Relaxed surfaces of Ti3SiN (Cmcm)

Miller indices refer to the conventional cell with roughly a = 3.1 Å, b = 10.4 Å, c = 8.1 Å. A slab's termination, or an adsorbate's site, needn't be the most stable one. Unless it was free, the lattice is the bulk crystal's, which may come from another functional.

A (130) slab (10 N, 10 Si and 30 Ti atoms), relaxed in r2SCAN:
50
Lattice="6.9871 0 0 0 8.0374 0 0 0 25.0679" pbc="T T F"
Si 2.031 6.028 7.233
Ti 6.916 4.451 7.746
Ti 4.546 6.028 7.716
Ti 6.916 7.605 7.746
N 4.917 0.023 7.877
N 4.917 3.995 7.877
Si 0.902 2.009 8.086
Ti 2.919 0.356 8.18
Ti 2.919 3.663 8.18
Ti 5.33 2.009 8.379
Si 6.829 6.028 9.694
Ti 2.422 6.028 9.839
Ti 4.852 4.387 10.03
Ti 4.852 7.67 10.03
N 2.795 0.012 10.203
N 2.795 4.006 10.203
Ti 0.75 0.417 10.404
Ti 0.75 3.602 10.404
Ti 3.215 2.009 10.534
Si 5.759 2.009 10.838
Si 4.745 6.028 12.008
Ti 0.322 6.028 12.206
Ti 2.734 4.396 12.262
Ti 2.734 7.66 12.262
N 0.706 0 12.534
N 0.706 4.019 12.534
Ti 5.666 0.377 12.805
Ti 5.666 3.642 12.805
Ti 1.09 2.009 12.862
Si 3.654 2.009 13.059
Si 2.641 6.028 14.23
Ti 5.184 6.028 14.534
Ti 0.663 4.436 14.664
Ti 0.663 7.621 14.664
N 5.604 4.031 14.865
N 5.604 8.025 14.865
Ti 3.548 0.368 15.038
Ti 3.548 3.651 15.038
Ti 5.978 2.009 15.229
Si 1.571 2.009 15.374
Ti 3.069 6.028 16.689
Ti 5.48 4.374 16.888
Ti 5.48 7.682 16.888
Si 0.51 6.028 16.981
N 3.483 4.042 17.191
N 3.483 8.014 17.191
Ti 1.483 0.432 17.322
Ti 1.483 3.587 17.322
Ti 3.854 2.009 17.352
Si 6.369 2.009 17.835

A (131) slab (10 N, 10 Si and 30 Ti atoms), relaxed in r2SCAN with the first 20 atoms held:
50
Lattice="6.9871 0 0 2.0937 8.3648 0 0 0 25.2921" pbc="T T F"
Ti 6.941 6.779 10.558
N 4.893 7.081 10.91
Ti 2.846 7.383 11.263
Ti 3.187 0.55 11.803
Ti 4.847 3.021 11.886
Si 5.737 0.495 11.995
N 2.8 2.578 12.024
Si 6.85 4.661 12.052
Ti 0.753 2.134 12.161
Ti 2.413 4.605 12.244
Ti 4.847 6.137 12.785
N 2.8 6.439 13.137
Ti 7.74 6.741 13.489
Ti 3.187 8.273 14.029
Ti 2.753 2.379 14.113
Si 5.737 8.218 14.222
N 0.706 1.936 14.25
Si 4.756 4.019 14.279
Ti 5.646 1.492 14.387
Ti 7.306 3.963 14.471
Si 3.153 1.94 7.408
Ti 0.638 1.951 7.526
N 7.075 3.873 7.515
Si 4.138 6.018 7.482
Ti 2.118 4.331 7.56
Ti 5.031 3.556 7.805
Ti 6.659 5.843 7.902
Ti 2.042 7.377 8.428
N 7.012 7.667 8.671
Ti 4.973 8.065 8.964
Ti 5.281 1.161 9.445
Ti 6.968 3.628 9.713
Si 0.864 1.097 9.797
N 4.917 3.225 9.816
Ti 2.864 2.777 9.897
Si 1.956 5.308 9.851
Ti 4.52 5.265 10.014
Ti 2.762 5.461 15.086
N 7.703 5.798 15.382
Ti 5.603 6.134 15.741
Ti 8.071 7.66 16.175
Ti 0.619 1.751 16.299
Ti 3.609 0.84 16.533
N 5.616 1.267 16.548
Si 3.592 7.631 16.543
Ti 5.17 3.254 16.562
Si 2.635 3.266 16.908
Ti 7.542 4.809 17.129
N 5.621 4.97 17.525
Ti 3.801 5.434 17.775

A (011) slab (8 N, 8 Si and 24 Ti atoms), relaxed in r2SCAN:
40
Lattice="3.1229 0 0 0 13.119 0 0 0 26.766" pbc="T T F"
Ti 0 12.252 7.445
Ti 1.561 9.914 7.533
Ti 0 2.805 8.275
N 1.561 4.105 8.509
Si 1.561 0.78 8.605
Si 1.561 7.497 8.615
N 0 10.647 8.631
Ti 0 5.406 9.065
Ti 1.561 11.529 9.767
Ti 0 9.077 9.952
Ti 1.561 3.302 10.528
Ti 0 0.821 10.665
Ti 1.561 6.9 11.247
N 1.561 1.661 11.784
Si 0 4.9 11.756
N 0 8.186 11.807
Si 0 11.503 11.833
Ti 1.561 9.498 12.34
Ti 0 2.481 12.933
Ti 1.561 0.012 13.068
Ti 0 7.356 13.698
Ti 1.561 4.887 13.833
Ti 0 10.989 14.426
Si 1.561 8.984 14.933
Si 1.561 2.468 15.01
N 0 5.707 14.982
N 1.561 12.301 14.959
Ti 0 0.468 15.519
Ti 1.561 6.547 16.101
Ti 0 4.066 16.238
Ti 1.561 11.41 16.814
Ti 0 8.958 16.999
Ti 1.561 1.962 17.701
N 1.561 9.84 18.135
Si 0 6.588 18.161
Si 0 12.991 18.151
N 0 3.263 18.257
Ti 1.561 4.563 18.491
Ti 0 10.573 19.233
Ti 1.561 8.235 19.321
